Relaxed surfaces of LiSrMgSiN3 (C2/m)

Miller indices refer to the conventional cell with roughly a = 5.7 Å, b = 9.9 Å, c = 6.2 Å, beta = 97.5°. A slab's termination, or an adsorbate's site, needn't be the most stable one. Unless it was free, the lattice is the bulk crystal's, which may come from another functional.

A (11-1) slab (6 Li, 6 Mg, 18 N, 6 Si and 6 Sr atoms), relaxed in r2SCAN:
42
Lattice="5.7372 0 0 -2.4522 7.4035 0 0 0 26.0906" pbc="T T F"
Sr 1.816 0.788 7.509
N 5.002 1.417 7.837
N 2.494 3.146 8.122
Mg 0.897 4.376 8.089
Li 3.402 4.965 8.324
Si 4.055 2.619 8.707
N 1.21 6.273 8.729
Si 4.649 0.249 9.108
N -0.764 4.009 9.202
N -2.089 7.078 9.869
Mg -0.414 5.932 10.001
N 3.751 1.469 10.115
Sr 1.259 2.251 10.256
Li 2.342 5.456 10.361
Sr 4.462 3.402 11.73
Li 3.323 0.37 11.86
N 2.002 4.209 11.879
Mg -1.997 7.239 11.995
N -0.32 6.007 12.109
N 0.724 1.748 12.824
Si 1.149 5.461 12.829
Si 1.718 3.09 13.261
N 2.144 6.803 13.267
N 3.188 2.544 13.982
Mg 4.865 1.312 14.095
Li 1.997 0.778 14.231
N 0.865 4.342 14.212
Sr -1.595 5.149 14.361
Li 0.526 3.095 15.73
Sr 1.609 6.3 15.834
N -0.884 7.082 15.976
Mg 3.282 2.619 16.09
N 4.957 1.473 16.221
N 3.632 4.542 16.889
Si 0.671 0.899 16.982
N 1.658 2.278 17.362
Si -1.187 5.932 17.384
Li -0.535 3.586 17.766
Mg 1.97 4.175 18.002
N 0.373 5.405 17.968
N -2.134 7.134 18.253
Sr 3.503 0.36 18.582

A (11-2) slab (8 Li, 8 Mg, 24 N, 8 Si and 8 Sr atoms), relaxed in r2SCAN:
56
Lattice="5.7372 0 0 0.4161 11.032 0 0 0 25.6044" pbc="T T F"
Li 3.316 5.1 8.004
Mg 0.826 4.487 8.175
N 1.343 6.438 8.244
Sr 4.734 10.038 8.151
Si 2.08 7.942 8.361
N 1.339 9.443 8.464
N 2.388 3.354 8.643
N 3.688 7.808 8.842
Sr 1.568 0.832 9.037
N 4.784 1.549 8.966
Si 3.938 3.071 9.348
N 4.864 4.557 9.27
Mg 5.308 6.67 9.314
Li 2.491 6.083 9.916
Li 0.804 9.14 10.547
Si 4.577 1.059 10.675
Mg 3.732 8.623 10.763
N 4.052 10.651 10.776
Sr 1.262 3.315 10.989
N 3.734 2.57 11.121
N 5.395 7.469 11.291
N 0.343 0.83 11.535
N 2.017 5.73 11.76
Sr 4.49 4.927 11.914
Si 1.141 7.241 12.144
N 2.121 8.669 12.082
Mg 2.44 10.771 12.101
Li 5.286 10.338 12.475
Li 3.319 2.114 13.129
Mg 0.428 1.681 13.503
N 0.747 3.783 13.522
Si 1.726 5.211 13.461
Sr 4.115 7.525 13.691
N 0.851 6.722 13.844
N 2.108 0.59 14.069
N 3.21 4.983 14.314
N 4.871 9.882 14.484
Sr 1.605 9.137 14.615
N 4.553 1.801 14.828
Mg 4.873 3.829 14.841
Si 3.611 0.361 14.93
Li 2.064 3.312 15.057
Li 0.376 6.369 15.688
Mg 3.297 5.782 16.291
N 3.741 7.895 16.335
Si 4.667 9.381 16.257
Sr 0.884 0.588 16.567
N 3.821 10.903 16.638
N 4.917 4.644 16.762
N 0.479 9.098 16.961
N 1.529 3.01 17.14
Si 0.787 4.51 17.243
N 1.525 6.015 17.361
Mg 2.042 7.965 17.429
Sr 3.871 2.414 17.453
Li 5.289 7.352 17.601

A (110) slab (6 Li, 6 Mg, 18 N, 6 Si and 6 Sr atoms), relaxed in r2SCAN:
42
Lattice="5.7372 0 0 0.4167 6.1069 0 0 0 29.0018" pbc="T T F"
N 1.074 3.473 7.812
Sr 5.098 5.33 7.864
Li 2.291 1.861 8.028
Mg 5.403 2.471 8.713
N 2.489 5.98 8.694
Si 2.152 4.224 8.903
N 3.658 3.355 9.075
N 5.375 0.959 10.02
Si 1.169 0.144 10.202
N 1.329 4.487 10.513
Mg 3.648 2.025 10.745
Sr 4.515 5.055 11.069
Li 0.829 2.516 11.2
N 2.087 0.876 11.471
N 4.039 2.904 12.618
Li 5.315 1.236 13.04
Sr 2.026 4.84 12.964
Mg 2.456 1.732 13.337
N 5.286 5.383 13.593
Si 5.006 3.609 13.866
N 0.754 2.737 14.022
N 2.53 0.434 14.98
Si 4.432 5.669 15.136
N 4.152 3.895 15.409
Mg 0.828 1.439 15.665
Li 3.707 1.935 15.962
Sr 1.674 4.438 16.037
N 4.982 0.267 16.384
N 1.197 2.295 17.531
Li 2.455 0.655 17.802
Sr 4.923 4.223 17.933
Mg 5.374 1.146 18.257
N 2.372 4.791 18.488
Si 2.115 3.026 18.8
N 3.646 2.212 18.982
N 5.78 5.922 19.927
Si 1.548 5.054 20.099
Mg 3.618 0.699 20.289
N 1.212 3.298 20.308
Li 0.993 1.31 20.974
Sr 4.34 3.948 21.138
N 2.627 5.805 21.19

A (131) slab (10 Li, 10 Mg, 30 N, 10 Si and 10 Sr atoms), relaxed in r2SCAN:
70
Lattice="8.0995 0 0 -2.889 8.4619 0 0 0 27.041" pbc="T T F"
Li 1.847 6.65 8.013
Si 4.033 1.107 8.104
N 5.644 1.387 8.147
Mg -0.626 2.261 8.146
Sr -1.681 6.685 8.214
N 2.885 2.321 8.426
N 3.729 6.209 8.416
Sr 4.774 4.037 8.537
N -0.504 4.241 8.485
Li 1.606 4.011 8.666
N 0.344 8.184 8.652
N 0.402 0.685 8.911
Mg 3.793 8.165 8.997
Si 1.997 1.049 9.318
Si -0.326 4.515 10.187
Mg 3.182 5.809 10.396
N 1.309 4.861 10.641
N -1.449 5.829 10.76
Li 0.058 1.521 10.872
Sr 5 1.746 10.948
N 2.229 1.243 11
N 3.302 7.837 11.03
Sr 0.596 7.386 11.135
Li 5.42 7.456 11.232
N -1.073 3.281 11.256
N 4.232 4.214 11.296
Mg 2.351 3.283 11.531
Si 5.858 4.58 11.763
Si 3.448 8.063 12.733
Mg 1.767 0.846 12.993
Li 3.866 5.129 13.172
N 5.081 8.433 13.163
N 5.202 0.891 13.348
Sr 0.614 5.183 13.309
N 5.947 4.829 13.477
N 1.914 2.847 13.564
Sr 7.247 2.494 13.732
N 2.659 6.786 13.693
Li 3.994 2.547 13.869
N -0.109 7.706 13.879
Mg -2.006 6.831 14.048
Si 1.523 8.076 14.308
Si 2.003 3.096 15.278
Mg 5.51 4.393 15.51
N 3.629 3.463 15.745
Li 2.441 0.221 15.809
N 0.834 4.395 15.785
Sr 7.264 0.29 15.906
N 5.632 6.433 16.041
N 1.67 8.302 16.011
Sr 2.861 5.93 16.093
Li -0.297 6.156 16.169
N 1.21 1.848 16.281
N 6.551 2.816 16.4
Mg 4.679 1.868 16.645
Si 0.087 3.162 16.854
Si -2.236 6.628 17.723
Mg 1.179 7.974 18.044
N -0.641 6.992 18.13
Li 6.254 3.666 18.375
N 4.627 7.955 18.389
Sr 3.086 3.64 18.504
N 4.132 1.467 18.625
N 0.264 3.436 18.556
N 4.975 5.356 18.615
Sr 1.442 0.991 18.827
Mg 0.387 5.416 18.895
N 2.216 6.29 18.894
Si 3.827 6.569 18.937
Li 6.014 1.027 19.028
